Relaxed structures from a DFT study of Y in place of Zr paired with a vacancy of O at the 180° domain wall on (100) in polar orthorhombic (Pca21) ZrO2

They can include metastable forms and reference structures, such as a clean host or a free molecule. Learned potentials proposed many of the starting structures, and made any amorphous part.

The defect with the wall at one place (O127YZr63, charge +1), relaxed in r2SCAN+rVV10:
191
Lattice="5.0826 5.0604 0 -5.0826 5.0604 0 -0.0706 -0.079 42.0612" pbc="T T T"
Zr 0.09 4.95 0.191
Zr 0.09 10.014 0.19
O -2.801 5.815 0.61
O 2.287 5.813 0.61
O -1.245 3.435 1.271
O -1.245 8.493 1.27
O 1.295 3.615 1.376
O 1.295 8.675 1.374
O -0.463 0.783 1.966
O -0.465 5.846 1.963
Zr -2.435 4.924 2.479
Zr 2.65 4.924 2.48
Zr 0.065 2.577 2.81
Zr 0.065 7.638 2.809
O -3.102 6.673 3.265
O 1.98 6.672 3.264
O -1.183 3.965 3.877
O 3.9 3.964 3.877
O -3.73 3.942 4.017
O 1.353 3.942 4.017
O -0.601 1.59 4.561
O -0.6 6.651 4.56
Zr -2.464 2.578 5.099
Zr -2.464 7.637 5.099
Zr 0.078 4.927 5.431
Zr 0.078 9.987 5.432
O -3.148 5.916 5.928
O 1.935 5.916 5.928
O -1.191 3.55 6.487
O -1.191 8.61 6.487
O 1.35 3.558 6.656
O 1.35 8.618 6.656
O -0.613 0.859 7.193
O -0.613 5.919 7.192
Zr -2.467 4.931 7.729
Zr 2.615 4.931 7.729
Zr 0.072 2.576 8.057
Zr 0.072 7.636 8.057
O -3.156 6.648 8.57
O 1.926 6.648 8.57
O -1.195 3.953 9.115
O 3.888 3.952 9.115
O -3.738 3.953 9.286
O 1.345 3.953 9.286
O -0.616 1.589 9.832
O -0.616 6.649 9.832
Zr -2.474 2.579 10.356
Zr -2.474 7.639 10.356
Zr 0.07 4.932 10.685
Zr 0.07 9.992 10.685
O -3.154 5.917 11.201
O 1.929 5.917 11.201
O -1.2 3.561 11.748
O -1.201 8.622 11.748
O 1.34 3.553 11.908
O 1.34 8.613 11.908
O -0.601 0.851 12.487
O -0.601 5.912 12.487
Zr -2.478 4.933 12.982
Zr 2.604 4.933 12.982
Zr 0.07 2.585 13.311
Zr 0.07 7.646 13.311
O -3.12 6.686 13.809
O 1.962 6.686 13.81
O -1.218 3.935 14.388
O 3.865 3.935 14.388
O -3.762 3.989 14.507
O 1.321 3.988 14.508
O -0.501 1.646 15.173
O -0.502 6.705 15.173
Zr -2.491 2.572 15.598
Zr -2.491 7.632 15.599
Zr 0.083 4.917 15.92
Zr 0.081 9.976 15.919
O -2.841 5.778 16.334
O 2.244 5.777 16.333
O 1.232 3.349 17.077
O -1.31 3.675 17.079
O 1.231 8.409 17.074
O -1.31 8.733 17.078
O 0.22 0.718 17.821
O 0.222 5.776 17.822
Zr -2.706 4.917 18.213
Zr 2.377 4.917 18.214
Zr -0.129 2.572 18.535
Zr -0.129 7.632 18.533
O -2.118 6.704 18.987
O 2.962 6.706 18.985
O -3.941 3.986 19.638
O 1.142 3.988 19.647
O -1.402 3.938 19.772
O 3.681 3.939 19.765
O 0.502 1.629 20.346
O 0.501 6.687 20.349
Zr 2.393 2.587 20.823
Zr 2.391 7.647 20.822
Zr 4.942 4.935 21.149
Zr -0.141 4.934 21.155
O -2.014 5.919 21.677
O 3.066 5.916 21.674
O 1.124 8.626 22.231
O 1.126 3.562 22.255
O -1.418 3.564 22.416
O -1.418 8.615 22.398
O 0.534 0.874 22.958
O 0.54 5.92 22.966
Zr -2.694 4.938 23.449
Zr 2.399 4.941 23.447
Zr -0.143 2.596 23.789
Zr -0.146 7.641 23.776
O -1.997 6.642 24.347
O 3.089 6.656 24.332
O -3.973 3.948 24.825
O 1.124 3.97 24.9
O 3.659 3.976 25
O -1.426 3.974 25.07
O 0.56 1.602 25.594
O 0.515 6.66 25.637
Zr -2.698 2.599 26.079
Zr 2.405 2.585 26.069
Zr 4.911 4.964 26.373
Zr -0.138 4.915 26.465
O 3.103 6.005 27.003
O -1.945 5.989 27.086
O 1.141 8.718 27.41
O 1.104 3.459 27.558
O 3.587 3.65 27.551
O -1.439 3.565 27.724
O 0.482 0.802 28.307
O 0.587 5.779 28.285
Zr 2.4 4.947 28.724
Zr -2.734 4.894 28.754
Y -0.251 7.638 28.874
Zr -0.147 2.573 29.059
O -2.035 6.546 29.734
O 2.995 6.648 29.682
O 1.138 8.788 30.245
O 3.638 3.941 30.334
O 1.115 4.015 30.253
O -1.396 3.933 30.351
O 0.529 1.592 30.886
Zr 2.416 2.549 31.391
Zr -2.544 2.618 31.456
Zr -0.116 9.946 31.689
Zr -0.143 4.743 31.828
O 3.147 5.909 32.25
O -1.892 5.905 32.288
O 1.19 8.606 32.794
O 1.162 3.502 32.871
O -1.368 8.606 32.948
O -1.345 3.528 32.977
O 0.678 6.037 33.212
O 0.591 0.827 33.501
Zr 2.475 4.921 34.024
Zr -2.663 4.952 34.067
Zr -0.067 2.52 34.433
Zr -0.086 7.645 34.358
O -1.931 6.645 34.877
O 3.148 6.633 34.878
O -3.916 3.939 35.429
O 1.175 3.966 35.42
O -1.371 3.936 35.583
O 3.727 3.947 35.569
O 0.606 6.6 36.047
O 0.621 1.568 36.145
Zr -2.638 2.568 36.674
Zr 2.465 2.587 36.685
Zr -0.096 4.918 37.01
Zr -0.095 9.975 37.026
O -1.953 5.913 37.501
O 3.127 5.903 37.499
O 1.167 8.598 38.049
O 1.172 3.546 38.053
O -1.376 3.537 38.191
O -1.372 8.6 38.193
O 0.541 0.819 38.8
O 0.548 5.896 38.773
Zr -2.621 4.917 39.306
Zr 2.458 4.919 39.307
Zr -0.132 2.57 39.633
Zr -0.129 7.63 39.639
O -2.103 6.715 40.098
O 2.975 6.718 40.095
O -3.849 3.874 40.695
O 1.231 3.876 40.693
O -1.308 4.066 40.796
O 3.774 4.065 40.796
O 0.215 1.677 41.456
O 0.224 6.73 41.451
Zr -2.647 2.536 41.927
Zr 2.432 2.537 41.926

The defect with the wall at one place (O127YZr63, charge +1), relaxed in r2SCAN+rVV10:
191
Lattice="5.0826 5.0604 0 -5.0826 5.0604 0 -0.0706 -0.079 42.0612" pbc="T T T"
Zr -4.981 4.959 0.152
Zr 0.103 4.959 0.151
O -2.769 5.823 0.606
O 2.319 5.823 0.606
O -1.231 3.435 1.265
O -1.23 8.495 1.262
O 1.311 3.625 1.369
O 1.311 8.683 1.367
O -0.436 0.784 1.966
O -0.437 5.844 1.964
Zr -2.409 4.927 2.441
Zr 2.675 4.928 2.441
Zr 0.087 2.582 2.771
Zr 0.087 7.641 2.769
O -3.075 6.675 3.265
O 2.006 6.674 3.268
O -1.158 3.965 3.871
O 3.925 3.962 3.863
O -3.704 3.949 4.008
O 1.379 3.948 4.016
O -0.572 1.596 4.562
O -0.57 6.654 4.564
Zr -2.435 2.578 5.06
Zr -2.433 7.638 5.06
Zr 0.108 4.928 5.397
Zr 0.108 9.99 5.391
O -3.116 5.92 5.932
O 1.963 5.923 5.936
O -1.159 3.557 6.489
O -1.157 8.622 6.464
O 1.383 8.609 6.641
O 1.384 3.558 6.659
O -0.577 0.872 7.195
O -0.582 5.918 7.203
Zr -2.435 4.935 7.689
Zr 2.658 4.932 7.691
Zr 0.108 2.59 8.03
Zr 0.111 7.634 8.017
O -3.129 6.646 8.58
O 1.958 6.632 8.594
O 3.938 3.94 9.064
O -1.159 3.962 9.14
O -3.695 3.968 9.242
O 1.391 3.967 9.312
O -0.597 1.594 9.835
O -0.553 6.652 9.877
Zr -2.442 2.576 10.311
Zr -2.42 7.652 10.321
Zr -4.946 4.957 10.614
Zr 0.102 4.908 10.705
O -3.138 5.997 11.246
O 1.909 5.981 11.328
O -1.177 8.711 11.651
O -1.141 3.453 11.8
O -3.623 3.642 11.794
O 1.403 3.556 11.966
O -0.517 0.795 12.549
O -0.62 5.771 12.526
Zr -2.435 4.939 12.965
Zr 2.698 4.887 12.994
Y 0.213 7.631 13.117
Zr 0.11 2.566 13.299
O -3.029 6.64 13.925
O 1.999 6.539 13.975
O -1.153 4.009 14.493
O -1.175 8.783 14.485
O -3.676 3.934 14.577
O 1.359 3.925 14.593
O -0.566 1.589 15.126
Zr -2.455 2.542 15.632
Zr 2.507 2.611 15.698
Zr 0.076 9.941 15.929
Zr 0.104 4.737 16.066
O -3.194 5.905 16.494
O 1.847 5.903 16.529
O -1.23 8.601 17.033
O -1.201 3.497 17.11
O 1.306 3.525 17.22
O 1.329 8.602 17.192
O -0.725 6.034 17.445
O -0.64 0.824 17.736
Zr -2.514 4.916 18.265
Zr 2.623 4.948 18.308
Zr 0.042 7.638 18.595
Zr 0.024 2.513 18.671
O -3.197 6.622 19.121
O 1.88 6.634 19.119
O 3.875 3.932 19.666
O -1.215 3.958 19.657
O -3.768 3.936 19.816
O 1.33 3.923 19.832
O -0.66 6.587 20.273
O -0.678 1.554 20.371
Zr -2.51 2.579 20.929
Zr -2.487 7.619 20.917
Zr 0.054 4.913 21.245
Zr 0.053 9.971 21.262
O -3.185 5.906 21.743
O 1.895 5.916 21.745
O -1.21 3.537 22.286
O -1.205 8.59 22.283
O 1.332 3.546 22.458
O 1.328 8.609 22.46
O -0.632 0.845 23.001
O -0.64 5.922 22.974
Zr -2.483 4.919 23.554
Zr 2.596 4.916 23.551
Zr 0.065 2.561 23.881
Zr 0.062 7.619 23.887
O -3.158 6.642 24.371
O 1.92 6.64 24.372
O -1.2 3.943 24.917
O 3.88 3.94 24.919
O -3.745 3.94 25.082
O 1.337 3.94 25.082
O -0.604 6.641 25.648
O -0.602 1.586 25.653
Zr -2.474 2.571 26.181
Zr -2.475 7.632 26.182
Zr -5.004 4.92 26.51
Zr 0.079 4.917 26.511
O -3.11 5.874 26.98
O 1.972 5.875 26.979
O -1.206 3.565 27.558
O -1.206 8.626 27.557
O 1.334 3.518 27.685
O 1.333 8.578 27.685
O -0.485 0.8 28.343
O -0.484 5.86 28.34
Zr -2.473 4.931 28.799
Zr 2.608 4.934 28.799
Zr 0.107 2.587 29.122
Zr 0.102 7.648 29.121
O -2.815 6.788 29.504
O 2.258 6.789 29.505
O -1.287 3.828 30.249
O 3.796 3.834 30.249
O -3.83 4.154 30.254
O 1.254 4.155 30.254
O 0.248 1.727 30.995
O 0.238 6.786 30.995
Zr -2.676 2.586 31.414
Zr 2.412 2.586 31.413
Zr -0.102 4.929 31.737
Zr -0.1 9.993 31.737
O -2.092 5.854 32.152
O 2.993 5.856 32.151
O 1.175 3.514 32.823
O 1.173 8.574 32.823
O -1.369 3.565 32.938
O -1.369 8.627 32.938
O 0.531 0.815 33.521
O 0.531 5.875 33.52
Zr -2.653 4.917 34.023
Zr 2.429 4.917 34.022
Zr -0.105 2.571 34.354
Zr -0.106 7.632 34.354
O -1.986 6.656 34.836
O 3.097 6.656 34.836
O -3.918 3.95 35.425
O 1.165 3.95 35.424
O -1.376 3.946 35.573
O 3.706 3.946 35.573
O 0.566 1.591 36.137
O 0.566 6.651 36.137
Zr -2.646 2.573 36.646
Zr 2.437 2.573 36.646
Zr -0.099 4.921 36.982
Zr -0.099 9.981 36.982
O -1.972 5.903 37.487
O 3.111 5.902 37.487
O 1.172 3.551 38.051
O 1.172 8.612 38.051
O -1.375 3.535 38.185
O -1.375 8.595 38.184
O 0.539 0.823 38.795
O 0.538 5.883 38.795
Zr -2.621 4.92 39.269
Zr 2.462 4.92 39.269
Zr -0.123 2.574 39.599
Zr -0.122 7.635 39.599
O -2.094 6.716 40.092
O 2.987 6.716 40.09
O -3.844 3.881 40.69
O 1.239 3.88 40.69
O -1.304 4.065 40.791
O 3.779 4.065 40.789
O 0.237 1.682 41.451
O 0.242 6.741 41.451
Zr -2.634 2.545 41.887
Zr 2.447 2.544 41.888

The defect with the wall at one place (O127YZr63, charge +1), relaxed in r2SCAN+rVV10:
191
Lattice="5.0826 5.0604 0 -5.0826 5.0604 0 -0.0706 -0.079 42.0612" pbc="T T T"
Zr 0.082 4.958 0.177
Zr 0.082 10.018 0.177
O -2.804 5.819 0.607
O 2.279 5.819 0.608
O -1.255 3.437 1.268
O -1.255 8.498 1.268
O 1.286 3.62 1.372
O 1.286 8.681 1.372
O -0.471 0.787 1.963
O -0.471 5.848 1.963
Zr -2.442 4.928 2.466
Zr 2.641 4.928 2.466
Zr 0.055 2.582 2.795
Zr 0.055 7.642 2.795
O -3.111 6.676 3.263
O 1.971 6.676 3.263
O -1.193 3.967 3.873
O 3.89 3.967 3.873
O -3.74 3.947 4.014
O 1.343 3.947 4.014
O -0.61 1.595 4.56
O -0.61 6.655 4.56
Zr -2.474 2.58 5.084
Zr -2.474 7.641 5.085
Zr 0.067 4.93 5.418
Zr 0.067 9.991 5.418
O -3.159 5.921 5.927
O 1.924 5.921 5.927
O -1.202 3.556 6.483
O -1.202 8.616 6.483
O 1.339 3.561 6.652
O 1.339 8.621 6.652
O -0.624 0.863 7.192
O -0.624 5.923 7.192
Zr -2.479 4.936 7.714
Zr 2.604 4.936 7.715
Zr 0.059 2.581 8.043
Zr 0.06 7.641 8.043
O -3.169 6.652 8.569
O 1.913 6.652 8.57
O -1.208 3.955 9.111
O 3.875 3.955 9.111
O -3.75 3.958 9.282
O 1.332 3.958 9.283
O -0.628 1.594 9.832
O -0.628 6.654 9.832
Zr -2.487 2.582 10.342
Zr 2.596 2.582 10.342
Zr 0.057 4.935 10.672
Zr 0.057 9.995 10.671
O -3.169 5.922 11.202
O 1.915 5.921 11.202
O -1.215 3.567 11.746
O -1.215 8.628 11.745
O 1.327 3.557 11.906
O 1.325 8.615 11.904
O -0.616 0.855 12.487
O -0.614 5.915 12.488
Zr -2.493 4.937 12.969
Zr 2.591 4.937 12.969
Zr 0.056 2.59 13.299
Zr 0.055 7.652 13.298
O -3.133 6.691 13.809
O 1.945 6.689 13.811
O -1.232 3.939 14.389
O 3.85 3.936 14.386
O -3.777 3.997 14.502
O 1.307 3.992 14.509
O -0.514 1.652 15.171
O -0.518 6.706 15.177
Zr -2.504 2.576 15.583
Zr 2.577 2.574 15.589
Zr 0.071 4.921 15.911
Zr 0.06 9.98 15.909
O -2.861 5.784 16.338
O 2.239 5.777 16.329
O 1.22 3.352 17.089
O -1.322 3.68 17.083
O 1.217 8.41 17.061
O -1.322 8.726 17.074
O 0.194 0.733 17.82
O 0.224 5.772 17.831
Zr -2.725 4.91 18.199
Zr 2.362 4.921 18.204
Zr -0.146 2.585 18.532
Zr -0.139 7.628 18.523
O -2.126 6.687 19.002
O 2.941 6.715 18.986
O -3.966 3.98 19.602
O 1.134 3.999 19.679
O 3.666 3.952 19.725
O -1.416 3.953 19.794
O 0.498 1.637 20.357
O 0.454 6.694 20.401
Zr 2.393 2.58 20.801
Zr 2.374 7.662 20.812
Zr 4.908 4.953 21.107
Zr -0.142 4.908 21.2
O 3.06 5.978 21.7
O -1.984 5.961 21.787
O 1.142 8.708 22.157
O 1.111 3.451 22.307
O 3.588 3.641 22.281
O -1.437 3.553 22.451
O 0.456 0.788 23.044
O 0.563 5.764 23.028
Zr -2.737 4.888 23.481
Zr 2.395 4.941 23.452
Y -0.247 7.638 23.612
Zr -0.142 2.57 23.792
O -2.06 6.557 24.444
O 2.98 6.649 24.404
O 1.121 4.016 24.988
O 1.14 8.793 24.98
O -1.393 3.933 25.078
O 3.641 3.939 25.066
O 0.522 1.598 25.621
Zr 2.418 2.548 26.12
Zr -2.539 2.616 26.184
Zr -0.111 9.945 26.42
Zr -0.136 4.74 26.557
O -1.881 5.907 27.009
O 3.155 5.91 26.981
O 1.198 8.603 27.524
O 1.169 3.499 27.602
O -1.338 3.529 27.709
O -1.361 8.608 27.682
O 0.688 6.034 27.939
O 0.606 0.826 28.226
Zr 2.482 4.92 28.755
Zr -2.655 4.952 28.796
Zr -0.074 7.643 29.085
Zr -0.056 2.518 29.162
O -1.912 6.638 29.607
O 3.166 6.626 29.61
O 1.184 3.963 30.148
O -3.906 3.938 30.156
O -1.362 3.927 30.322
O 3.736 3.939 30.307
O 0.63 6.593 30.762
O 0.648 1.559 30.86
Zr -2.627 2.563 31.407
Zr 2.479 2.583 31.419
Zr -0.084 4.918 31.735
Zr -0.084 9.976 31.751
O -1.923 5.923 32.236
O 3.157 5.912 32.234
O 1.179 3.542 32.776
O 1.174 8.594 32.772
O -1.363 3.552 32.95
O -1.36 8.615 32.953
O 0.607 0.851 33.486
O 0.615 5.929 33.458
Zr -2.627 4.921 34.042
Zr 2.452 4.924 34.045
Zr -0.094 2.564 34.371
Zr -0.091 7.623 34.377
O -1.942 6.638 34.867
O 3.137 6.641 34.866
O -3.911 3.944 35.408
O 1.169 3.947 35.406
O -1.369 3.943 35.58
O 3.713 3.943 35.58
O 0.588 1.58 36.127
O 0.592 6.634 36.121
Zr -2.639 2.576 36.671
Zr 2.442 2.575 36.671
Zr -0.101 4.924 37.005
Zr -0.101 9.987 37.004
O -1.966 5.907 37.497
O 3.116 5.907 37.497
O 1.164 3.553 38.047
O 1.164 8.613 38.046
O -1.382 3.54 38.192
O -1.382 8.6 38.191
O 0.533 0.828 38.794
O 0.534 5.889 38.792
Zr -2.631 4.92 39.295
Zr 2.452 4.92 39.295
Zr -0.138 2.574 39.624
Zr -0.138 7.635 39.623
O -2.113 6.72 40.094
O 2.97 6.72 40.094
O -3.86 3.879 40.691
O 1.223 3.879 40.691
O -1.318 4.068 40.795
O 3.765 4.068 40.795
O 0.213 1.68 41.454
O 0.213 6.741 41.453
Zr -2.657 2.541 41.913
Zr 2.425 2.541 41.913

The defect with the wall at one place (O127YZr63, charge +1), relaxed in r2SCAN+rVV10:
191
Lattice="5.0826 5.0604 0 -5.0826 5.0604 0 -0.0706 -0.079 42.0612" pbc="T T T"
Zr 0.082 4.959 0.177
Zr 0.082 10.019 0.177
O -2.804 5.82 0.608
O 2.279 5.82 0.608
O -1.254 3.438 1.268
O -1.254 8.498 1.268
O 1.286 3.621 1.372
O 1.286 8.682 1.372
O -0.471 0.788 1.963
O -0.471 5.848 1.963
Zr -2.441 4.928 2.466
Zr 2.642 4.928 2.466
Zr 0.056 2.582 2.796
Zr 0.056 7.642 2.796
O -3.111 6.676 3.264
O 1.972 6.676 3.264
O -1.191 3.967 3.873
O 3.891 3.967 3.873
O -3.738 3.947 4.015
O 1.345 3.946 4.015
O -0.608 1.594 4.56
O -0.608 6.655 4.56
Zr -2.472 2.579 5.085
Zr -2.472 7.64 5.085
Zr 0.07 4.93 5.418
Zr 0.07 9.99 5.418
O -3.158 5.922 5.929
O 1.925 5.921 5.929
O -1.199 3.555 6.483
O -1.199 8.615 6.483
O 1.343 3.561 6.655
O 1.343 8.621 6.655
O -0.623 0.862 7.191
O -0.623 5.923 7.191
Zr -2.475 4.935 7.716
Zr 2.608 4.935 7.716
Zr 0.063 2.579 8.044
Zr 0.063 7.639 8.044
O -3.17 6.647 8.573
O 1.913 6.647 8.573
O -1.203 3.952 9.111
O 3.879 3.952 9.11
O -3.745 3.954 9.289
O 1.338 3.953 9.29
O -0.631 1.588 9.826
O -0.631 6.648 9.827
Zr -2.481 2.579 10.345
Zr -2.481 7.639 10.345
Zr 0.059 4.934 10.673
Zr 0.059 9.994 10.672
O -3.175 5.927 11.21
O 1.909 5.926 11.21
O -1.208 3.564 11.745
O -1.209 8.626 11.743
O 1.332 3.559 11.921
O 1.332 8.618 11.918
O -0.631 0.865 12.469
O -0.63 5.925 12.469
Zr -2.487 4.938 12.973
Zr 2.596 4.938 12.973
Zr 0.057 2.582 13.304
Zr 0.055 7.645 13.3
O -3.167 6.658 13.841
O 1.911 6.658 13.839
O -1.214 3.952 14.381
O 3.868 3.951 14.379
O -3.759 3.969 14.538
O 1.327 3.962 14.546
O -0.616 1.605 15.124
O -0.618 6.665 15.126
Zr -2.494 2.583 15.598
Zr 2.593 2.585 15.601
Zr 0.058 4.933 15.929
Zr 0.053 9.989 15.931
O 1.952 5.889 16.44
O -3.143 5.897 16.452
O -1.23 3.582 17.026
O -1.231 8.65 17.019
O 1.302 8.582 17.13
O 1.31 3.533 17.156
O -0.531 0.834 17.82
O -0.505 5.866 17.81
Zr -2.502 4.941 18.208
Zr 2.571 4.958 18.223
Zr 0.073 2.613 18.545
Zr 0.059 7.66 18.546
O -2.829 6.794 18.974
O 2.184 6.805 18.973
O -1.32 3.854 19.728
O 3.761 3.864 19.683
O -3.873 4.187 19.67
O 1.228 4.176 19.752
O 0.231 1.764 20.472
O 0.168 6.807 20.51
Zr -2.721 2.635 20.827
Zr 2.37 2.596 20.832
Zr 4.928 4.97 21.124
Zr -0.134 4.93 21.209
O 2.941 5.947 21.647
O -2.109 5.907 21.732
O 1.156 8.685 22.192
O 1.137 3.437 22.345
O 3.604 3.666 22.279
O -1.416 3.567 22.443
O 0.408 0.763 23.068
O 0.509 5.736 23.06
Zr -2.739 4.881 23.488
Zr 2.385 4.945 23.452
Y -0.246 7.647 23.614
Zr -0.14 2.573 23.795
O -2.1 6.581 24.413
O 2.953 6.666 24.388
O 1.122 4.023 25.002
O 1.135 8.802 24.992
O -1.395 3.94 25.074
O 3.638 3.943 25.065
O 0.501 1.612 25.632
Zr 2.411 2.554 26.117
Zr -2.542 2.621 26.183
Zr -0.117 9.948 26.422
Zr -0.136 4.741 26.559
O -1.887 5.91 26.995
O 3.14 5.91 26.975
O 1.195 8.602 27.527
O 1.167 3.499 27.607
O -1.342 3.532 27.708
O -1.365 8.612 27.681
O 0.677 6.033 27.947
O 0.598 0.826 28.228
Zr 2.477 4.923 28.756
Zr -2.659 4.954 28.794
Zr -0.078 7.647 29.085
Zr -0.06 2.521 29.163
O -1.92 6.642 29.603
O 3.16 6.63 29.609
O 1.18 3.968 30.15
O -3.909 3.943 30.157
O -1.366 3.931 30.32
O 3.732 3.942 30.307
O 0.623 6.598 30.764
O 0.641 1.564 30.861
Zr -2.631 2.567 31.407
Zr 2.474 2.587 31.419
Zr -0.088 4.921 31.735
Zr -0.088 9.979 31.752
O -1.928 5.925 32.235
O 3.152 5.915 32.234
O 1.175 3.544 32.777
O 1.17 8.597 32.773
O -1.367 3.555 32.95
O -1.364 8.618 32.952
O 0.602 0.854 33.486
O 0.61 5.931 33.459
Zr -2.631 4.924 34.042
Zr 2.448 4.927 34.044
Zr -0.097 2.567 34.371
Zr -0.095 7.626 34.377
O -1.946 6.641 34.867
O 3.133 6.645 34.866
O -3.915 3.947 35.408
O 1.165 3.95 35.407
O -1.373 3.946 35.58
O 3.709 3.946 35.58
O 0.585 1.583 36.126
O 0.588 6.637 36.121
Zr -2.642 2.578 36.671
Zr 2.439 2.577 36.671
Zr -0.104 4.926 37.005
Zr -0.104 9.989 37.004
O -1.969 5.909 37.497
O 3.114 5.909 37.497
O 1.162 3.555 38.048
O 1.162 8.615 38.047
O -1.384 3.542 38.191
O -1.384 8.602 38.191
O 0.532 0.83 38.793
O 0.532 5.892 38.792
Zr -2.632 4.922 39.295
Zr 2.451 4.922 39.295
Zr -0.139 2.576 39.624
Zr -0.139 7.637 39.623
O -2.114 6.721 40.094
O 2.969 6.721 40.094
O -3.86 3.88 40.691
O 1.222 3.88 40.691
O -1.319 4.07 40.795
O 3.764 4.07 40.795
O 0.212 1.681 41.453
O 0.212 6.741 41.453
Zr -2.657 2.542 41.913
Zr 2.425 2.542 41.913

The defect with the wall at one place (O127YZr63, charge +1), relaxed in r2SCAN+rVV10:
191
Lattice="5.0826 5.0604 0 -5.0826 5.0604 0 -0.0706 -0.079 42.0612" pbc="T T T"
Zr 0.083 4.956 0.178
Zr 0.082 10.016 0.178
O -2.804 5.819 0.608
O 2.28 5.819 0.608
O -1.253 3.437 1.268
O -1.253 8.497 1.268
O 1.287 3.62 1.373
O 1.287 8.68 1.373
O -0.47 0.787 1.964
O -0.47 5.847 1.964
Zr -2.44 4.928 2.466
Zr 2.643 4.928 2.466
Zr 0.057 2.582 2.796
Zr 0.057 7.642 2.796
O -3.11 6.676 3.265
O 1.973 6.676 3.265
O -1.19 3.968 3.873
O 3.893 3.967 3.873
O -3.737 3.947 4.016
O 1.346 3.947 4.016
O -0.608 1.595 4.56
O -0.608 6.656 4.56
Zr -2.471 2.582 5.086
Zr -2.471 7.642 5.086
Zr 0.07 4.932 5.418
Zr 0.07 9.992 5.418
O -3.158 5.924 5.929
O 1.925 5.924 5.929
O -1.198 3.558 6.483
O -1.198 8.618 6.483
O 1.344 3.564 6.656
O 1.344 8.624 6.656
O -0.623 0.866 7.19
O -0.623 5.926 7.19
Zr -2.474 4.939 7.716
Zr 2.608 4.939 7.716
Zr 0.063 2.582 8.044
Zr 0.063 7.643 8.044
O -3.171 6.65 8.575
O 1.912 6.65 8.575
O -1.203 3.957 9.11
O 3.88 3.957 9.11
O -3.744 3.957 9.291
O 1.338 3.957 9.291
O -0.634 1.592 9.824
O -0.634 6.652 9.824
Zr -2.481 2.584 10.346
Zr -2.481 7.644 10.346
Zr 0.059 4.94 10.672
Zr 0.059 10 10.672
O -3.18 5.936 11.213
O 1.904 5.936 11.213
O -1.208 3.572 11.743
O -1.208 8.632 11.742
O 1.333 3.568 11.926
O 1.333 8.627 11.924
O -0.638 0.876 12.461
O -0.638 5.936 12.462
Zr -2.487 4.946 12.976
Zr 2.596 4.947 12.975
Zr 0.053 2.59 13.302
Zr 0.053 7.651 13.302
O -3.18 6.659 13.848
O 1.901 6.658 13.847
O -1.214 3.96 14.379
O 3.868 3.959 14.375
O -3.757 3.97 14.552
O 1.325 3.968 14.558
O -0.639 1.602 15.102
O -0.637 6.66 15.108
Zr -2.493 2.589 15.601
Zr 2.591 2.591 15.604
Zr 0.053 4.943 15.934
Zr 0.049 10.007 15.931
O -3.176 5.934 16.479
O 1.906 5.928 16.474
O -1.221 3.581 17.02
O -1.22 8.643 17.007
O 1.32 3.563 17.189
O 1.319 8.618 17.164
O -0.621 0.873 17.762
O -0.623 5.927 17.773
Zr -2.498 4.945 18.223
Zr 2.585 4.947 18.234
Zr 0.045 2.611 18.574
Zr 0.058 7.661 18.551
O -3.15 6.689 19.101
O 1.943 6.699 19.072
O 3.852 3.937 19.63
O -3.777 4.02 19.74
O -1.238 3.959 19.672
O 1.296 4.01 19.809
O -0.538 1.656 20.456
O -0.49 6.744 20.509
Zr -2.527 2.59 20.836
Zr 2.581 2.584 20.843
Zr -5.008 4.934 21.148
Zr 0.04 4.926 21.227
O 2.099 5.846 21.646
O -2.765 5.8 21.669
O 3.696 3.804 22.249
O 1.243 8.509 22.261
O 1.233 3.302 22.382
O -1.328 3.584 22.382
O 0.186 0.69 23.133
O 0.171 5.59 23.234
Zr -2.715 4.844 23.494
Zr 2.308 4.929 23.487
Y -0.222 7.662 23.648
Zr -0.096 2.553 23.789
O -2.246 6.636 24.334
O 2.771 6.68 24.365
O 1.146 4.013 25.03
O 1.148 8.873 25.008
O -1.377 3.895 25.063
O 3.647 3.91 25.084
O 0.434 1.639 25.662
Zr 2.397 2.541 26.12
Zr -2.55 2.615 26.184
Zr -0.125 9.947 26.428
Zr -0.134 4.722 26.554
O -1.886 5.89 26.952
O 3.12 5.898 26.97
O 1.191 8.581 27.528
O 1.169 3.485 27.615
O -1.343 3.526 27.713
O -1.367 8.608 27.691
O 0.66 6.011 27.957
O 0.606 0.816 28.229
Zr -2.658 4.939 28.792
Zr 2.471 4.913 28.758
Zr -0.08 7.636 29.085
Zr -0.059 2.511 29.165
O -1.923 6.628 29.593
O 3.162 6.619 29.609
O -3.906 3.935 30.154
O 1.18 3.958 30.154
O -1.365 3.921 30.323
O 3.732 3.928 30.313
O 0.623 6.59 30.768
O 0.641 1.554 30.863
Zr -2.63 2.558 31.408
Zr 2.474 2.577 31.42
Zr -0.087 4.913 31.737
Zr -0.088 9.969 31.752
O -1.927 5.917 32.234
O 3.153 5.907 32.235
O 1.177 3.535 32.778
O 1.171 8.589 32.773
O -1.366 3.547 32.952
O -1.363 8.609 32.956
O 0.603 0.846 33.488
O 0.611 5.923 33.461
Zr -2.63 4.916 34.043
Zr 2.45 4.919 34.046
Zr -0.096 2.559 34.372
Zr -0.094 7.618 34.378
O -1.945 6.633 34.868
O 3.135 6.637 34.868
O -3.913 3.94 35.409
O 1.167 3.943 35.408
O -1.371 3.939 35.581
O 3.711 3.938 35.582
O 0.587 1.576 36.128
O 0.59 6.631 36.123
Zr -2.64 2.572 36.672
Zr 2.44 2.571 36.672
Zr -0.103 4.92 37.006
Zr -0.103 9.983 37.005
O -1.967 5.904 37.498
O 3.115 5.903 37.498
O 1.164 3.55 38.049
O 1.163 8.61 38.047
O -1.383 3.537 38.193
O -1.383 8.597 38.193
O 0.532 0.825 38.795
O 0.533 5.886 38.793
Zr -2.631 4.918 39.296
Zr 2.452 4.918 39.296
Zr -0.138 2.571 39.625
Zr -0.138 7.633 39.624
O -2.113 6.718 40.096
O 2.969 6.718 40.095
O -3.859 3.877 40.692
O 1.223 3.877 40.693
O -1.318 4.067 40.795
O 3.765 4.066 40.795
O 0.212 1.679 41.455
O 0.213 6.739 41.454
Zr -2.656 2.541 41.914
Zr 2.427 2.541 41.914
